Relaxed point defects in OsTeS (Pbca)

Each is one defect in a periodic cell, named by the atoms that it adds and removes. Nearby atoms may have rearranged, and its site needn't be the most stable one. Unless it was free, the lattice is the bulk crystal's, which may come from another functional.

Os in place of one S atom (Os33S31Te32, charge -1, atomic moments summing to 1 μB), loosely relaxed in r2SCAN+rVV10:
96
Lattice="0 12.2929 0 12.079 6.1464 0 0 6.1464 -12.1081" pbc="T T T"
S 3.772 11.193 -11.32
S 9.814 11.18 -11.314
S 11.303 14.248 -11.318
S 5.276 14.25 -11.327
S 3.774 17.314 -11.315
S 9.823 17.323 -11.315
Os 5.345 20.386 -11.314
S 11.34 20.383 -11.321
Os 3.081 7.212 -10.65
Os 5.957 10.338 -10.661
Os 3.106 13.388 -10.674
Os 9.143 13.402 -10.676
Os 5.958 16.428 -10.681
Os 11.995 16.457 -10.674
Os 9.195 19.537 -10.672
Os 11.987 22.6 -10.673
Te 6.758 18.836 -9.954
Te 0.707 6.522 -9.927
Te 2.291 9.589 -9.945
Te 8.341 9.61 -9.943
Te 0.738 12.675 -9.942
Te 6.78 12.719 -9.931
Te 2.289 15.753 -9.943
Te 8.331 15.762 -9.944
Te 3.753 6.529 -8.215
Te 5.304 9.593 -8.232
Te 3.754 12.68 -8.227
Te 9.786 12.69 -8.226
Te 5.312 15.756 -8.229
Te 11.352 15.753 -8.223
Te 9.793 18.833 -8.227
Te 11.348 21.899 -8.223
Os 0.073 7.238 -7.482
Os 6.126 7.244 -7.46
Os 2.932 10.313 -7.495
Os 8.975 10.322 -7.493
Os 0.087 13.383 -7.492
Os 6.124 13.393 -7.49
Os 2.936 16.461 -7.492
Os 8.978 16.47 -7.495
S 6.788 11.167 -6.853
S 2.261 14.239 -6.854
S 8.301 14.248 -6.853
S 6.799 17.321 -6.85
S 0.753 5.016 -6.846
S 2.253 8.092 -6.849
S 8.295 8.102 -6.847
S 0.755 11.164 -6.847
S 5.277 7.28 -5.256
S 3.775 10.341 -5.267
S 9.813 10.347 -5.262
S 5.277 13.414 -5.273
S 11.324 13.417 -5.259
S 3.78 16.487 -5.267
S 9.821 16.493 -5.265
S 11.321 19.57 -5.266
Os 3.098 8.124 -4.617
Os 9.139 8.125 -4.62
Os 5.95 11.199 -4.619
Os 11.994 11.199 -4.614
Os 3.098 14.269 -4.626
Os 9.149 14.276 -4.63
Os 5.954 17.355 -4.631
Os 11.992 17.35 -4.617
Te 0.726 2.68 -3.885
Te 2.289 5.753 -3.889
Te 0.725 8.832 -3.891
Te 6.763 8.83 -3.887
Te 2.289 11.902 -3.888
Te 8.323 11.909 -3.89
Te 6.775 14.997 -3.934
Te 8.327 18.052 -3.891
Te 5.309 5.748 -2.172
Te 3.746 8.831 -2.171
Te 9.782 8.833 -2.17
Te 5.306 11.892 -2.169
Te 11.351 11.903 -2.168
Te 3.747 14.967 -2.171
Te 9.791 14.975 -2.174
Te 11.344 18.051 -2.167
Os 6.136 14.235 -1.465
Os 0.075 1.977 -1.436
Os 2.934 5.047 -1.439
Os 0.09 8.127 -1.44
Os 6.12 8.119 -1.437
Os 2.931 11.197 -1.439
Os 8.98 11.201 -1.438
Os 8.972 17.343 -1.44
S 0.76 4.194 -0.788
S 6.799 4.185 -0.79
S 2.269 7.265 -0.797
S 8.3 7.264 -0.794
S 0.758 10.342 -0.79
S 6.799 10.334 -0.791
S 2.244 13.411 -0.787
S 8.326 13.404 -0.793

Os in place of one S atom (Os33S31Te32, charge -3, atomic moments summing to 1 μB), loosely relaxed in r2SCAN+rVV10:
96
Lattice="0 12.2929 0 12.079 6.1464 0 0 6.1464 -12.1081" pbc="T T T"
Os 4.202 9.026 -11.706
S 3.97 11.355 -11.43
S 9.825 11.189 -11.309
S 11.324 14.24 -11.318
S 5.296 14.262 -11.304
S 3.781 17.323 -11.318
S 9.818 17.329 -11.31
S 11.319 20.363 -11.318
Os 6.056 10.472 -10.722
Os 9.172 13.429 -10.67
Os 5.945 16.447 -10.669
Os 11.975 16.45 -10.683
Os 9.181 19.529 -10.68
Os 11.971 22.575 -10.667
Os 2.99 7.063 -10.576
Os 3.105 13.381 -10.646
Te 6.598 19.001 -10.129
Te 0.672 6.465 -9.898
Te 2.253 9.498 -9.888
Te 8.32 9.593 -9.947
Te 0.743 12.653 -9.943
Te 6.833 12.734 -9.896
Te 2.284 15.723 -9.938
Te 8.309 15.796 -9.946
Te 5.312 9.603 -8.302
Te 3.76 6.5 -8.204
Te 3.762 12.66 -8.218
Te 9.781 12.682 -8.214
Te 11.335 15.743 -8.226
Te 5.309 15.762 -8.233
Te 9.768 18.826 -8.248
Te 11.333 21.874 -8.223
Os 0.058 7.234 -7.469
Os 6.125 7.26 -7.496
Os 2.947 10.305 -7.471
Os 8.972 10.315 -7.491
Os 0.08 13.364 -7.492
Os 6.124 13.407 -7.479
Os 2.931 16.44 -7.477
Os 8.97 16.47 -7.492
S 8.286 8.096 -6.858
S 6.777 11.16 -6.851
S 2.257 14.218 -6.859
S 6.795 17.339 -6.876
S 0.746 5.003 -6.842
S 2.258 8.079 -6.832
S 0.755 11.148 -6.848
S 8.292 14.256 -6.838
S 5.293 7.281 -5.282
S 3.787 10.333 -5.267
S 9.807 10.349 -5.261
S 5.279 13.413 -5.26
S 3.785 16.471 -5.271
S 9.816 16.49 -5.269
S 11.318 19.559 -5.271
S 11.327 13.417 -5.247
Os 3.115 8.116 -4.606
Os 9.142 8.124 -4.62
Os 5.946 11.203 -4.603
Os 11.989 11.195 -4.607
Os 3.095 14.236 -4.626
Os 9.154 14.273 -4.623
Os 5.961 17.35 -4.642
Os 11.987 17.336 -4.619
Te 0.732 2.673 -3.887
Te 2.289 5.749 -3.899
Te 0.737 8.822 -3.882
Te 6.767 8.835 -3.884
Te 2.285 11.882 -3.892
Te 8.319 11.914 -3.877
Te 6.785 14.995 -3.89
Te 8.328 18.054 -3.895
Te 5.345 5.771 -2.202
Te 3.766 8.835 -2.163
Te 9.793 8.842 -2.173
Te 11.35 11.899 -2.156
Te 3.789 14.978 -2.197
Te 9.796 14.969 -2.159
Te 11.354 18.044 -2.167
Te 5.305 11.942 -2.146
Os 2.986 5.062 -1.475
Os 6.159 14.338 -1.476
Os 0.077 1.97 -1.44
Os 0.1 8.12 -1.433
Os 6.139 8.129 -1.433
Os 2.931 11.177 -1.444
Os 8.966 11.202 -1.43
Os 8.989 17.357 -1.448
S 0.787 4.187 -0.774
S 6.852 4.201 -0.791
S 2.274 7.279 -0.789
S 8.319 7.28 -0.783
S 0.764 10.327 -0.776
S 6.789 10.355 -0.774
S 2.192 13.343 -0.773
S 8.278 13.429 -0.763

Te in place of one Os atom (Os31S32Te33, charge +2), loosely relaxed in r2SCAN+rVV10:
96
Lattice="0 12.2929 0 12.079 6.1464 0 0 6.1464 -12.1081" pbc="T T T"
S 11.294 14.271 -11.355
S 3.783 11.179 -11.327
S 9.794 11.162 -11.332
S 5.282 14.254 -11.33
S 3.786 17.321 -11.329
S 9.807 17.331 -11.332
S 5.295 20.401 -11.318
S 11.32 20.364 -11.325
Os 3.125 7.248 -10.688
Os 5.959 10.326 -10.678
Os 3.114 13.393 -10.681
Os 9.135 13.4 -10.698
Os 5.956 16.471 -10.686
Os 11.998 16.477 -10.702
Os 9.146 19.538 -10.673
Os 11.989 22.583 -10.714
Te 0.769 6.46 -10.219
Te 0.747 12.693 -9.954
Te 6.747 12.7 -9.963
Te 2.302 15.744 -9.951
Te 8.314 15.771 -9.956
Te 2.305 9.619 -9.944
Te 8.325 9.607 -9.948
Te 6.774 18.835 -9.95
Te 9.616 12.676 -8.267
Te 11.258 15.975 -8.313
Te 3.781 6.518 -8.233
Te 5.342 9.625 -8.226
Te 3.756 12.695 -8.233
Te 5.326 15.761 -8.231
Te 9.77 18.865 -8.216
Te 11.344 21.882 -8.242
Te 0.16 7.249 -7.546
Os 6.152 7.246 -7.501
Os 2.975 10.329 -7.494
Os 8.972 10.312 -7.489
Os 0.091 13.371 -7.503
Os 6.128 13.395 -7.49
Os 2.953 16.43 -7.492
Os 8.931 16.489 -7.476
S 2.275 14.216 -6.856
S 0.808 4.795 -6.78
S 8.302 8.111 -6.837
S 2.548 8.17 -6.766
S 0.778 11.166 -6.833
S 6.792 11.17 -6.835
S 8.262 14.293 -6.807
S 6.783 17.326 -6.841
S 5.283 13.422 -5.262
S 3.793 16.484 -5.262
S 11.326 19.565 -5.272
S 5.331 7.286 -5.249
S 9.814 10.346 -5.249
S 3.813 10.369 -5.232
S 9.797 16.5 -5.243
S 11.226 13.393 -5.046
Os 3.164 8.133 -4.578
Os 9.15 8.135 -4.615
Os 5.957 11.211 -4.611
Os 12.001 11.181 -4.604
Os 3.104 14.265 -4.625
Os 9.114 14.278 -4.584
Os 11.994 17.338 -4.63
Os 5.958 17.355 -4.614
Te 0.733 2.671 -3.895
Te 2.309 5.753 -3.886
Te 0.752 8.839 -3.881
Te 6.778 8.841 -3.881
Te 2.293 11.904 -3.89
Te 8.32 11.903 -3.876
Te 6.74 14.987 -3.881
Te 8.329 18.061 -3.886
Te 5.312 5.768 -2.165
Te 9.792 8.84 -2.175
Te 5.309 11.913 -2.165
Te 3.756 14.988 -2.181
Te 11.342 18.055 -2.178
Te 3.756 8.837 -2.137
Te 11.356 11.904 -2.15
Te 9.782 14.984 -2.147
Os 0.086 1.985 -1.453
Os 2.939 5.051 -1.442
Os 0.09 8.124 -1.436
Os 6.133 8.132 -1.432
Os 2.936 11.201 -1.441
Os 8.979 11.205 -1.441
Os 6.117 14.279 -1.433
Os 8.97 17.348 -1.441
S 0.772 4.198 -0.812
S 6.791 4.208 -0.797
S 2.273 7.27 -0.792
S 8.31 7.275 -0.809
S 0.756 10.334 -0.821
S 6.799 10.355 -0.801
S 2.291 13.431 -0.829
S 8.303 13.422 -0.793

S in place of one Os atom (Os31S33Te32, charge +2), loosely relaxed in r2SCAN+rVV10:
96
Lattice="0 12.2929 0 12.079 6.1464 0 0 6.1464 -12.1081" pbc="T T T"
S 3.777 11.171 -11.314
S 9.797 11.159 -11.325
S 5.276 14.254 -11.314
S 11.292 14.276 -11.338
S 3.776 17.324 -11.307
S 9.809 17.329 -11.315
S 5.281 20.397 -11.308
S 11.321 20.364 -11.318
Os 3.094 7.248 -10.65
Os 5.958 10.32 -10.663
Os 3.11 13.386 -10.67
Os 9.152 13.398 -10.681
Os 5.948 16.471 -10.667
Os 11.995 16.462 -10.675
Os 9.141 19.537 -10.664
Os 11.994 22.592 -10.695
Te 0.752 6.453 -10.162
Te 6.756 12.694 -9.952
Te 2.301 9.621 -9.912
Te 8.33 9.607 -9.938
Te 0.74 12.686 -9.933
Te 2.304 15.741 -9.94
Te 8.314 15.77 -9.944
Te 6.763 18.836 -9.932
Te 9.658 12.675 -8.262
Te 11.286 15.877 -8.268
Te 3.739 6.56 -8.183
Te 5.334 9.625 -8.208
Te 3.757 12.697 -8.216
Te 5.318 15.768 -8.212
Te 9.776 18.851 -8.212
Te 11.364 21.88 -8.223
S 0.034 7.127 -7.792
Os 6.139 7.251 -7.486
Os 2.971 10.334 -7.469
Os 8.997 10.319 -7.479
Os 0.087 13.362 -7.485
Os 6.148 13.397 -7.481
Os 2.933 16.449 -7.482
Os 8.946 16.469 -7.471
S 0.797 4.876 -6.813
S 8.298 8.112 -6.838
S 2.414 8.153 -6.773
S 0.773 11.154 -6.815
S 6.802 11.173 -6.827
S 2.27 14.225 -6.845
S 8.263 14.298 -6.786
S 6.786 17.332 -6.835
S 5.282 13.427 -5.251
S 3.783 16.491 -5.253
S 11.318 19.572 -5.257
S 5.312 7.292 -5.24
S 3.809 10.363 -5.225
S 9.819 10.358 -5.248
S 11.243 13.419 -5.16
S 9.799 16.504 -5.232
Os 12.01 11.213 -4.659
Os 3.147 8.139 -4.584
Os 9.14 8.141 -4.609
Os 5.963 11.216 -4.604
Os 3.099 14.27 -4.614
Os 9.116 14.277 -4.589
Os 11.988 17.348 -4.616
Os 5.953 17.358 -4.608
Te 0.728 2.688 -3.893
Te 2.305 5.765 -3.889
Te 0.726 8.829 -3.902
Te 6.766 8.844 -3.869
Te 2.291 11.903 -3.878
Te 8.326 11.908 -3.866
Te 6.743 14.991 -3.868
Te 8.323 18.066 -3.879
Te 5.308 5.769 -2.159
Te 9.787 8.84 -2.166
Te 5.308 11.911 -2.156
Te 11.355 11.91 -2.168
Te 3.746 14.988 -2.169
Te 11.342 18.055 -2.164
Te 3.749 8.835 -2.139
Te 9.777 14.983 -2.146
Os 0.08 1.987 -1.431
Os 2.935 5.054 -1.432
Os 0.08 8.124 -1.436
Os 6.127 8.132 -1.413
Os 2.938 11.202 -1.427
Os 8.982 11.203 -1.43
Os 6.111 14.281 -1.423
Os 8.968 17.351 -1.433
S 0.764 4.207 -0.803
S 6.787 4.208 -0.785
S 2.264 7.27 -0.786
S 8.303 7.272 -0.794
S 0.758 10.333 -0.811
S 6.796 10.357 -0.783
S 2.279 13.428 -0.81
S 8.3 13.422 -0.785

S in place of one Os atom (Os31S33Te32, charge -2), loosely relaxed in r2SCAN+rVV10:
96
Lattice="0 12.2929 0 12.079 6.1464 0 0 6.1464 -12.1081" pbc="T T T"
S 11.319 14.216 -11.351
S 3.76 11.147 -11.304
S 9.811 11.166 -11.322
S 5.28 14.228 -11.302
S 3.758 17.305 -11.319
S 9.799 17.313 -11.324
S 11.304 20.331 -11.321
S 5.262 20.392 -11.297
Os 3.082 7.213 -10.665
Os 5.968 10.316 -10.662
Os 3.096 13.378 -10.672
Os 9.132 13.39 -10.673
Os 5.948 16.457 -10.67
Os 11.991 16.478 -10.708
Os 9.133 19.521 -10.663
Os 11.993 22.548 -10.746
Te 0.663 6.435 -10.019
Te 2.274 15.729 -9.954
Te 2.251 9.561 -9.877
Te 8.343 9.61 -9.928
Te 0.73 12.659 -9.941
Te 6.794 12.676 -9.912
Te 8.308 15.74 -9.927
Te 6.769 18.823 -9.933
Te 11.185 15.789 -8.349
Te 3.784 6.494 -8.246
Te 5.355 9.631 -8.213
Te 3.754 12.708 -8.227
Te 9.941 12.712 -8.203
Te 5.305 15.75 -8.213
Te 9.787 18.818 -8.21
Te 11.363 21.883 -8.219
Os 6.14 7.238 -7.49
S 0.751 7.86 -7.453
Os 8.974 10.335 -7.489
Os 3.019 10.354 -7.46
Os 0.081 13.363 -7.502
Os 6.121 13.391 -7.483
Os 2.93 16.43 -7.492
Os 8.9 16.511 -7.444
S 0.741 4.926 -6.885
S 0.735 11.142 -6.87
S 2.25 14.227 -6.855
S 8.302 8.115 -6.849
S 2.582 8.224 -6.762
S 6.826 11.187 -6.834
S 8.294 14.244 -6.841
S 6.77 17.32 -6.831
S 9.807 10.355 -5.271
S 5.27 13.428 -5.259
S 3.763 16.486 -5.266
S 11.308 19.559 -5.281
S 5.31 7.29 -5.243
S 3.813 10.383 -5.215
S 11.182 13.418 -5.178
S 9.783 16.491 -5.246
Os 3.147 8.137 -4.572
Os 9.134 8.139 -4.612
Os 5.953 11.218 -4.597
Os 11.972 11.2 -4.633
Os 3.084 14.265 -4.619
Os 9.087 14.288 -4.551
Os 11.968 17.338 -4.629
Os 5.932 17.361 -4.605
Te 0.709 2.69 -3.914
Te 2.27 5.757 -3.901
Te 0.684 8.797 -3.918
Te 6.773 8.848 -3.87
Te 2.26 11.902 -3.889
Te 8.318 11.914 -3.869
Te 6.722 14.992 -3.875
Te 8.311 18.06 -3.877
Te 5.292 5.762 -2.157
Te 9.778 8.839 -2.175
Te 5.291 11.912 -2.156
Te 11.337 11.9 -2.184
Te 3.721 14.974 -2.166
Te 11.33 18.05 -2.185
Te 3.731 8.833 -2.129
Te 9.766 14.979 -2.144
Os 0.067 1.984 -1.47
Os 2.92 5.048 -1.443
Os 0.068 8.107 -1.443
Os 6.112 8.13 -1.423
Os 2.918 11.2 -1.436
Os 8.96 11.199 -1.434
Os 6.091 14.279 -1.421
Os 8.96 17.35 -1.43
S 0.756 4.188 -0.809
S 6.783 4.204 -0.78
S 2.246 7.255 -0.786
S 8.297 7.274 -0.784
S 0.74 10.32 -0.82
S 6.788 10.346 -0.783
S 2.245 13.413 -0.789
S 8.285 13.419 -0.778

S in place of one Os atom (Os31S33Te32, charge -1, atomic moments summing to 0.8 μB), loosely relaxed in r2SCAN+rVV10:
96
Lattice="0 12.2929 0 12.079 6.1464 0 0 6.1464 -12.1081" pbc="T T T"
S 11.321 14.216 -11.35
S 3.767 11.157 -11.315
S 9.814 11.169 -11.323
S 5.284 14.23 -11.308
S 3.763 17.305 -11.322
S 9.801 17.315 -11.323
S 11.305 20.341 -11.319
S 5.268 20.392 -11.306
Os 3.082 7.215 -10.673
Os 5.963 10.318 -10.668
Os 3.1 13.38 -10.676
Os 9.135 13.395 -10.678
Os 5.952 16.458 -10.674
Os 11.998 16.47 -10.699
Os 9.135 19.524 -10.663
Os 12 22.556 -10.732
Te 0.67 6.45 -10
Te 2.282 15.735 -9.952
Te 2.278 9.579 -9.925
Te 8.344 9.616 -9.936
Te 0.73 12.668 -9.945
Te 6.793 12.679 -9.922
Te 8.314 15.746 -9.935
Te 6.767 18.826 -9.94
Te 3.775 6.491 -8.252
Te 11.226 15.846 -8.323
Te 5.347 9.625 -8.22
Te 3.758 12.7 -8.233
Te 9.93 12.742 -8.22
Te 5.311 15.75 -8.218
Te 9.779 18.834 -8.21
Te 11.367 21.894 -8.222
Os 6.133 7.239 -7.495
Os 2.988 10.338 -7.487
Os 8.981 10.338 -7.495
Os 0.082 13.368 -7.503
Os 6.126 13.389 -7.489
Os 2.938 16.424 -7.487
Os 8.918 16.497 -7.453
S 0.634 7.797 -7.285
S 0.764 4.915 -6.858
S 8.296 8.124 -6.854
S 0.738 11.148 -6.864
S 2.256 14.22 -6.854
S 2.536 8.205 -6.778
S 6.821 11.183 -6.842
S 8.294 14.244 -6.834
S 6.776 17.321 -6.835
S 5.303 7.288 -5.252
S 9.807 10.353 -5.272
S 5.272 13.424 -5.264
S 3.771 16.481 -5.263
S 11.307 19.56 -5.283
S 3.802 10.376 -5.231
S 9.784 16.487 -5.241
S 11.174 13.39 -5.098
Os 3.131 8.134 -4.585
Os 9.13 8.138 -4.62
Os 5.95 11.213 -4.607
Os 11.975 11.189 -4.625
Os 3.087 14.259 -4.62
Os 11.972 17.338 -4.63
Os 5.935 17.361 -4.608
Os 9.087 14.288 -4.548
Te 0.713 2.682 -3.914
Te 2.274 5.752 -3.9
Te 0.686 8.804 -3.901
Te 6.766 8.844 -3.878
Te 2.265 11.898 -3.89
Te 8.312 11.907 -3.871
Te 6.72 14.992 -3.88
Te 8.314 18.06 -3.88
Te 5.295 5.763 -2.162
Te 9.779 8.837 -2.179
Te 5.292 11.909 -2.163
Te 11.339 11.902 -2.169
Te 3.725 14.973 -2.167
Te 11.33 18.049 -2.183
Te 3.733 8.83 -2.139
Te 9.764 14.984 -2.136
Os 0.069 1.98 -1.469
Os 2.923 5.048 -1.444
Os 0.071 8.113 -1.435
Os 6.113 8.131 -1.429
Os 2.92 11.195 -1.44
Os 8.964 11.2 -1.436
Os 6.096 14.276 -1.427
Os 8.959 17.353 -1.43
S 0.754 4.188 -0.813
S 6.783 4.204 -0.786
S 2.251 7.259 -0.788
S 8.298 7.278 -0.79
S 0.742 10.327 -0.814
S 6.789 10.347 -0.789
S 2.249 13.41 -0.794
S 8.287 13.418 -0.779
